Relaxed structures: Fm-3m Pt(110) on P-421c Pd4Se(100)

11 cells of Pt(110) on 4 of Pd4Se(100), with [3-3-4] along [001]; the film is strained by +1.2% and −2.1% in the plane and +1.1% along its normal. The learned potential PET-MAD placed the film on the substrate, for up to three pairs of terminations. DFT then relaxed up to 6 Å on each side of the interface, with the rest of the substrate held and the rest of the film rigid, and the same atoms of each slab alone.

The interface (Pd80Pt99Se20), relaxed in r2SCAN+rVV10:
199
Lattice="0 11.3544 0 -10.5101 -5.6772 0 0 0 38.4" pbc="T T F"
Se -7.847 -2.829 6.81
Se -7.847 2.848 6.81
Se -2.592 2.848 6.81
Se -2.592 8.525 6.81
Pd -6.606 -0.902 7.659
Pd -6.606 4.776 7.659
Pd -1.351 4.776 7.659
Pd -1.351 10.453 7.659
Pd -5.968 1.968 8.075
Pd -0.713 1.968 8.075
Pd -5.968 7.645 8.075
Pd -0.713 7.645 8.075
Pd -8.552 0.989 8.261
Pd -3.296 0.989 8.261
Pd -8.552 6.666 8.261
Pd -3.296 6.666 8.261
Pd -9.167 -1.896 8.632
Pd -3.912 -1.896 8.632
Pd -9.167 3.781 8.632
Pd -3.912 3.781 8.632
Se -10.467 -5.637 9.431
Se -10.467 0.04 9.431
Se -5.213 0.04 9.431
Se -5.213 5.717 9.431
Pd -6.72 -1.932 10.175
Pd -6.72 3.745 10.175
Pd -1.465 3.745 10.175
Pd -1.465 9.422 10.175
Pd -7.173 0.883 10.714
Pd -1.918 0.883 10.714
Pd -7.173 6.561 10.714
Pd -1.918 6.561 10.714
Pd -9.823 -3.687 10.857
Pd -9.823 1.99 10.857
Pd -4.568 1.99 10.857
Pd -4.568 7.667 10.857
Pd -9.305 -0.887 11.383
Pd -4.049 -0.887 11.383
Pd -9.305 4.79 11.383
Pd -4.049 4.79 11.383
Se -7.882 -2.839 12.091
Se -7.882 2.839 12.091
Se -2.627 2.839 12.091
Se -2.627 8.516 12.091
Pd -6.473 -0.88 12.765
Pd -6.473 4.797 12.765
Pd -1.218 4.797 12.765
Pd -1.218 10.474 12.765
Pd -5.929 1.958 13.309
Pd -0.674 1.958 13.309
Pd -5.929 7.636 13.309
Pd -0.674 7.636 13.309
Pd -8.557 0.88 13.501
Pd -3.302 0.88 13.501
Pd -8.557 6.557 13.501
Pd -3.302 6.557 13.501
Pd -3.97 3.776 13.945
Pd -9.263 -1.882 14.014
Pd -9.235 3.781 13.981
Pd -3.549 -1.81 14.105
Se -0.073 5.755 14.693
Se -5.332 5.681 14.79
Se -0.008 11.338 14.825
Se -5.66 -1.253 15.095
Pd -1.762 3.259 15.339
Pd -7.271 -3.006 15.438
Pd -7.421 2.554 15.448
Pd -1.111 9.081 15.593
Pd -5.071 0.985 15.655
Pd -2.262 0.124 15.871
Pd -2.177 6.161 15.886
Pd -7.749 -0.182 16.006
Pd -7.462 5.532 16.042
Pd -4.509 7.731 16.014
Pd -9.714 -3.758 16.073
Pd -5.168 3.675 16.389
Pd -9.859 1.623 16.502
Se -3.301 2.137 16.802
Pd -10.454 -1.114 16.852
Pd -4.295 -1.039 17.396
Pd -9.946 5.155 17.411
Se -2.546 8.5 17.437
Se -8.211 3.381 17.581
Se -8.305 -1.986 17.657
Pd -6.534 1.486 17.902
Pd -1.124 1.671 17.873
Pd -2.674 4.163 17.892
Pd -4.723 5.787 17.878
Pd -6.629 7.585 17.866
Pd -1.476 6.528 18.441
Pd -8.774 0.321 18.756
Pd -1.698 10.412 18.891
Pd -9.157 -3.928 19.033
Pd -3.6 1.234 19.023
Pd -10.098 2.762 19.046
Pd -7.305 5.219 19.003
Pd -6.371 -1.247 19.084
Pd -5.26 3.405 19.155
Pd -4.255 8.029 19.153
Pd -0.479 3.918 19.331
Pt -7.733 2.937 20.439
Pt -9.705 5.113 20.371
Pt -3.94 -1.045 20.471
Pt -5.863 0.975 20.5
Pt -1.07 1.476 20.506
Pt -2.916 3.616 20.535
Pt -4.805 5.664 20.523
Pt -6.724 7.623 20.523
Pt -1.935 8.215 20.532
Pt -8.635 -1.667 20.621
Pt -0.083 6.162 20.674
Pt -1.523 -0.82 21.839
Pt -7.287 5.315 21.843
Pt -9.169 -3.985 21.876
Pt -6.263 -1.37 21.91
Pt -8.179 0.698 21.876
Pt -3.441 1.242 21.864
Pt -10.091 2.817 21.887
Pt -5.348 3.301 21.879
Pt -2.467 5.909 21.89
Pt -4.352 7.966 21.908
Pt -0.552 3.804 21.992
Pt -8.667 -1.611 23.343
Pt -3.887 -1.073 23.29
Pt -5.808 0.977 23.294
Pt -1.06 1.477 23.288
Pt -7.725 3.03 23.273
Pt -2.969 3.568 23.298
Pt -9.649 5.1 23.268
Pt -4.87 5.628 23.28
Pt -6.784 7.658 23.281
Pt -1.98 8.217 23.311
Pt -0.07 6.152 23.361
Pt -9.171 -3.942 24.684
Pt -6.283 -1.352 24.693
Pt -8.187 0.731 24.701
Pt -3.432 1.24 24.691
Pt -10.106 2.801 24.693
Pt -5.347 3.307 24.685
Pt -0.574 3.804 24.714
Pt -7.26 5.355 24.675
Pt -2.487 5.886 24.703
Pt -4.389 7.951 24.688
Pt -1.512 10.53 24.685
Pt -8.684 -1.603 26.097
Pt -3.907 -1.086 26.097
Pt -5.818 0.978 26.097
Pt -1.041 1.494 26.097
Pt -7.729 3.042 26.097
Pt -2.952 3.559 26.097
Pt -9.64 5.107 26.097
Pt -4.863 5.623 26.097
Pt -0.085 6.139 26.097
Pt -6.773 7.687 26.097
Pt -1.996 8.204 26.097
Pt -9.162 -3.925 27.474
Pt -6.295 -1.345 27.474
Pt -8.206 0.72 27.474
Pt -3.429 1.236 27.474
Pt -10.117 2.784 27.474
Pt -5.34 3.3 27.474
Pt -0.563 3.817 27.474
Pt -7.251 5.365 27.474
Pt -2.473 5.881 27.474
Pt -4.385 7.945 27.474
Pt -1.518 10.526 27.474
Pt -8.683 -1.601 28.88
Pt -3.905 -1.085 28.88
Pt -5.816 0.979 28.88
Pt -1.039 1.495 28.88
Pt -7.727 3.044 28.88
Pt -2.95 3.56 28.88
Pt -9.638 5.108 28.88
Pt -4.861 5.624 28.88
Pt -0.083 6.14 28.88
Pt -6.772 7.689 28.88
Pt -1.994 8.205 28.88
Pt -9.157 -3.922 30.37
Pt -6.29 -1.341 30.37
Pt -8.201 0.723 30.37
Pt -3.424 1.24 30.37
Pt -10.112 2.788 30.37
Pt -5.335 3.304 30.37
Pt -0.558 3.82 30.37
Pt -7.246 5.369 30.37
Pt -2.469 5.885 30.37
Pt -4.38 7.949 30.37
Pt -1.513 10.53 30.37
Pt -8.678 -1.598 31.584
Pt -3.901 -1.082 31.584
Pt -5.812 0.983 31.584
Pt -1.035 1.499 31.584
Pt -7.723 3.047 31.584
Pt -2.946 3.563 31.584
Pt -9.634 5.111 31.584
Pt -4.856 5.628 31.584
Pt -0.079 6.144 31.584
Pt -6.767 7.692 31.584
Pt -1.99 8.208 31.584

The strained slab of Fm-3m Pt(110) alone (Pt99), relaxed in r2SCAN+rVV10:
99
Lattice="0 11.3544 0 -10.5101 -5.6772 0 0 0 24" pbc="T T F"
Pt -8.686 -1.606 6.549
Pt -3.909 -1.09 6.549
Pt -5.82 0.975 6.549
Pt -1.043 1.491 6.549
Pt -7.731 3.039 6.549
Pt -2.953 3.555 6.549
Pt -9.642 5.104 6.549
Pt -4.864 5.62 6.549
Pt -0.087 6.136 6.549
Pt -6.775 7.684 6.549
Pt -1.998 8.2 6.549
Pt -9.165 -3.928 7.745
Pt -6.298 -1.348 7.745
Pt -8.209 0.717 7.745
Pt -3.432 1.233 7.745
Pt -10.12 2.781 7.745
Pt -5.343 3.297 7.745
Pt -0.566 3.813 7.745
Pt -7.254 5.362 7.745
Pt -2.476 5.878 7.745
Pt -4.387 7.942 7.745
Pt -1.521 10.523 7.745
Pt -8.688 -1.606 9.244
Pt -3.911 -1.09 9.244
Pt -5.822 0.974 9.244
Pt -1.045 1.491 9.244
Pt -7.733 3.039 9.244
Pt -2.956 3.555 9.244
Pt -9.644 5.103 9.244
Pt -4.867 5.619 9.244
Pt -0.089 6.136 9.244
Pt -6.777 7.684 9.244
Pt -2 8.2 9.244
Pt -9.167 -3.929 10.602
Pt -6.3 -1.348 10.602
Pt -8.211 0.716 10.602
Pt -3.434 1.232 10.602
Pt -10.122 2.781 10.602
Pt -5.345 3.297 10.602
Pt -0.568 3.813 10.602
Pt -7.256 5.361 10.602
Pt -2.478 5.877 10.602
Pt -4.389 7.942 10.602
Pt -1.523 10.522 10.602
Pt -8.689 -1.606 12.008
Pt -3.912 -1.09 12.008
Pt -5.823 0.974 12.008
Pt -1.045 1.49 12.008
Pt -7.734 3.039 12.008
Pt -2.956 3.555 12.008
Pt -9.645 5.103 12.008
Pt -4.867 5.619 12.008
Pt -0.09 6.135 12.008
Pt -6.778 7.684 12.008
Pt -2.001 8.2 12.008
Pt -9.166 -3.929 13.384
Pt -6.3 -1.348 13.384
Pt -8.211 0.716 13.384
Pt -3.434 1.232 13.384
Pt -10.122 2.78 13.384
Pt -5.345 3.297 13.384
Pt -0.567 3.813 13.384
Pt -7.255 5.361 13.384
Pt -2.478 5.877 13.384
Pt -4.389 7.942 13.384
Pt -1.523 10.522 13.384
Pt -8.687 -1.605 14.791
Pt -3.91 -1.089 14.791
Pt -5.821 0.975 14.791
Pt -1.043 1.491 14.791
Pt -7.732 3.04 14.791
Pt -2.954 3.556 14.791
Pt -9.643 5.104 14.791
Pt -4.865 5.62 14.791
Pt -0.088 6.136 14.791
Pt -6.776 7.685 14.791
Pt -1.999 8.201 14.791
Pt -9.162 -3.925 16.281
Pt -6.295 -1.345 16.281
Pt -8.206 0.72 16.281
Pt -3.429 1.236 16.281
Pt -10.117 2.784 16.281
Pt -5.34 3.3 16.281
Pt -0.562 3.816 16.281
Pt -7.251 5.365 16.281
Pt -2.473 5.881 16.281
Pt -4.384 7.945 16.281
Pt -1.518 10.526 16.281
Pt -8.683 -1.602 17.495
Pt -3.906 -1.086 17.495
Pt -5.816 0.979 17.495
Pt -1.039 1.495 17.495
Pt -7.727 3.043 17.495
Pt -2.95 3.559 17.495
Pt -9.638 5.108 17.495
Pt -4.861 5.624 17.495
Pt -0.084 6.14 17.495
Pt -6.772 7.688 17.495
Pt -1.995 8.204 17.495

The interface (Pd80Pt99Se20), relaxed in r2SCAN+rVV10:
199
Lattice="0 11.3544 0 -10.5101 -5.6772 0 0 0 38.4" pbc="T T F"
Pd -6.666 -0.986 6.927
Pd -6.666 4.692 6.927
Pd -1.411 4.692 6.927
Pd -1.411 10.369 6.927
Pd -5.988 2.061 7.477
Pd -0.733 2.061 7.477
Pd -5.988 7.739 7.477
Pd -0.733 7.739 7.477
Pd -8.475 1.083 7.633
Pd -3.22 1.083 7.633
Pd -8.475 6.76 7.633
Pd -3.22 6.76 7.633
Pd -9.074 -1.935 7.894
Pd -3.819 -1.935 7.894
Pd -9.074 3.742 7.894
Pd -3.819 3.742 7.894
Se -10.436 -0.004 8.511
Se -5.181 -0.004 8.511
Se -10.436 5.673 8.511
Se -5.181 5.673 8.511
Pd -6.738 -1.91 9.44
Pd -6.738 3.767 9.44
Pd -1.483 3.767 9.44
Pd -1.483 9.444 9.44
Pd -7.104 0.884 9.968
Pd -1.849 0.884 9.968
Pd -7.104 6.561 9.968
Pd -1.849 6.561 9.968
Pd -9.796 -3.684 10.082
Pd -9.796 1.993 10.082
Pd -4.541 1.993 10.082
Pd -4.541 7.67 10.082
Pd -9.325 -0.853 10.593
Pd -4.07 -0.853 10.593
Pd -9.325 4.824 10.593
Pd -4.07 4.824 10.593
Se -7.902 -2.838 11.337
Se -7.902 2.839 11.337
Se -2.647 2.839 11.337
Se -2.647 8.516 11.337
Pd -6.473 -0.88 11.993
Pd -6.473 4.797 11.993
Pd -1.218 4.797 11.993
Pd -1.218 10.474 11.993
Pd -5.929 1.958 12.536
Pd -0.674 1.958 12.536
Pd -5.929 7.636 12.536
Pd -0.674 7.636 12.536
Pd -8.557 0.88 12.729
Pd -3.302 0.88 12.729
Pd -8.557 6.557 12.729
Pd -3.302 6.557 12.729
Pd -9.1 -1.959 13.272
Pd -3.845 -1.959 13.272
Pd -9.1 3.719 13.272
Pd -3.845 3.719 13.272
Se -5.265 0 13.928
Se -0.017 0.007 13.909
Se -10.493 0.007 13.951
Se -5.231 5.685 13.956
Pd -6.687 -1.969 14.595
Pd -6.616 3.725 14.626
Pd -1.384 3.742 14.606
Pd -1.385 9.396 14.605
Pd -1.921 0.923 15.141
Pd -7.234 6.582 15.087
Pd -1.992 6.574 15.11
Pd -7.17 0.892 15.159
Pd -4.505 1.967 15.35
Pd -9.868 -3.761 15.446
Pd -9.845 1.94 15.404
Pd -4.662 7.611 15.481
Pd -3.938 -0.872 15.816
Pd -9.25 4.802 15.843
Pd -9.311 -0.975 15.915
Pd -4.011 4.766 15.964
Se -7.88 2.922 16.533
Se -2.635 8.493 16.513
Se -7.88 -2.94 16.586
Se -2.503 2.908 16.596
Pd -6.326 -1.023 17.117
Pd -6.49 4.99 17.169
Pd -1.29 5 17.231
Pd -1.125 10.479 17.159
Pd -8.283 0.836 17.723
Pd -3.056 0.909 17.843
Pd -5.687 2.349 17.789
Pd -0.757 7.721 17.9
Pd -8.759 6.449 17.992
Pd -3.518 6.688 17.996
Pd -0.576 2.317 18.056
Pd -6.278 7.803 18.42
Pd -3.772 -1.788 18.469
Pd -8.68 -1.819 18.693
Se -5.209 0.202 18.835
Se -10.285 0.08 18.948
Pd -3.238 3.672 18.882
Pd -8.04 3.303 19.018
Se -10.337 4.924 19.139
Se -5.359 5.539 19.198
Pt -1.977 -0.656 20.235
Pt -6.479 -1.213 20.319
Pt -0.783 3.97 20.302
Pt -9.467 -3.759 20.375
Pt -8.458 0.839 20.429
Pt -3.757 1.36 20.434
Pt -10.417 2.857 20.373
Pt -5.611 3.382 20.38
Pt -7.538 5.645 20.378
Pt -2.628 6.046 20.422
Pt -4.547 8.056 20.475
Pt -7.019 -3.473 21.735
Pt -8.923 -1.47 21.742
Pt -1.326 1.656 21.676
Pt -3.19 3.705 21.74
Pt -9.92 5.289 21.735
Pt -4.165 -0.951 21.799
Pt -6.13 1.132 21.801
Pt -7.998 3.221 21.783
Pt -5.094 5.772 21.832
Pt -0.344 6.295 21.845
Pt -2.226 8.359 21.753
Pt -1.784 -0.679 23.14
Pt -9.416 -3.767 23.153
Pt -6.562 -1.209 23.19
Pt -8.461 0.859 23.194
Pt -3.666 1.387 23.18
Pt -10.378 2.945 23.187
Pt -5.597 3.432 23.189
Pt -0.825 3.927 23.166
Pt -7.513 5.523 23.185
Pt -2.713 6.023 23.206
Pt -4.629 8.106 23.215
Pt -9.895 5.249 24.544
Pt -7.032 -3.53 24.576
Pt -8.949 -1.473 24.576
Pt -4.157 -0.939 24.591
Pt -6.064 1.115 24.589
Pt -1.279 1.617 24.566
Pt -7.985 3.18 24.58
Pt -3.197 3.687 24.569
Pt -5.11 5.754 24.575
Pt -0.332 6.269 24.591
Pt -2.239 8.352 24.586
Pt -9.41 -3.791 25.982
Pt -6.544 -1.211 25.982
Pt -1.767 -0.695 25.982
Pt -8.455 0.854 25.982
Pt -3.678 1.37 25.982
Pt -10.366 2.918 25.982
Pt -5.589 3.434 25.982
Pt -0.811 3.95 25.982
Pt -7.5 5.499 25.982
Pt -2.722 6.015 25.982
Pt -4.633 8.079 25.982
Pt -7.021 -3.533 27.358
Pt -8.932 -1.469 27.358
Pt -4.155 -0.953 27.358
Pt -6.066 1.112 27.358
Pt -1.289 1.628 27.358
Pt -7.977 3.176 27.358
Pt -3.2 3.692 27.358
Pt -9.888 5.24 27.358
Pt -5.11 5.757 27.358
Pt -0.333 6.273 27.358
Pt -2.244 8.337 27.358
Pt -9.409 -3.79 28.764
Pt -6.542 -1.21 28.764
Pt -1.765 -0.694 28.764
Pt -8.453 0.855 28.764
Pt -3.676 1.371 28.764
Pt -10.364 2.919 28.764
Pt -5.587 3.435 28.764
Pt -0.809 3.951 28.764
Pt -7.498 5.5 28.764
Pt -2.72 6.016 28.764
Pt -4.631 8.08 28.764
Pt -7.016 -3.53 30.254
Pt -8.927 -1.466 30.254
Pt -4.15 -0.949 30.254
Pt -6.061 1.115 30.254
Pt -1.284 1.631 30.254
Pt -7.972 3.179 30.254
Pt -3.195 3.696 30.254
Pt -9.883 5.244 30.254
Pt -5.106 5.76 30.254
Pt -0.328 6.276 30.254
Pt -2.239 8.341 30.254
Pt -9.404 -3.787 31.468
Pt -6.538 -1.206 31.468
Pt -1.761 -0.69 31.468
Pt -8.449 0.858 31.468
Pt -3.671 1.374 31.468
Pt -10.36 2.922 31.468
Pt -5.582 3.439 31.468
Pt -0.805 3.955 31.468
Pt -7.493 5.503 31.468
Pt -2.716 6.019 31.468
Pt -4.627 8.084 31.468
